Relaxed structures from a DFT study of the gas-phase reaction HfI4 + SiH3NHSiH3 → Hf(N(SiH3)2)I3 + HI; second reactant: a molecular model of an imide bridge, surface modeled: silicon nitride

They can include metastable forms and fragments. Learned potentials proposed many of the starting structures.

A free molecule (6 H, 1 Hf, 3 I, 1 N and 2 Si atoms, singlet), relaxed in ωB97X-D3(BJ):
13
pbc="F F F"
Hf 0.844 -1.457 0.479
I 0.926 -1.644 3.143
I 3.188 -1.635 -0.792
I -0.706 -3.417 -0.423
Si -1.704 0.275 -0.979
H -2.007 1.724 -1.143
H -1.592 -0.354 -2.316
H -2.8 -0.368 -0.214
N -0.203 0.141 -0.117
Si 0.755 1.455 0.441
H 1.312 2.3 -0.64
H 0.098 2.286 1.477
H 1.888 0.695 1.086

The reactants' complex (7 H, 1 Hf, 4 I, 1 N and 2 Si atoms, singlet), relaxed in ωB97X-D3(BJ):
15
pbc="F F F"
Hf 0.672 -1.246 1.093
I -0.683 -3.478 0.621
I 2.153 -1.023 -1.204
I -0.824 -0.176 3.132
I 2.77 -1.806 2.646
Si 0.467 1.604 0.347
H -0.236 2.616 1.157
H 1.125 2.171 -0.842
H 1.492 0.918 1.212
N -0.644 0.297 -0.102
H -1.489 0.369 0.462
Si -1.079 -0.025 -1.81
H -2.493 0.424 -1.899
H -0.993 -1.46 -2.126
H -0.238 0.812 -2.688
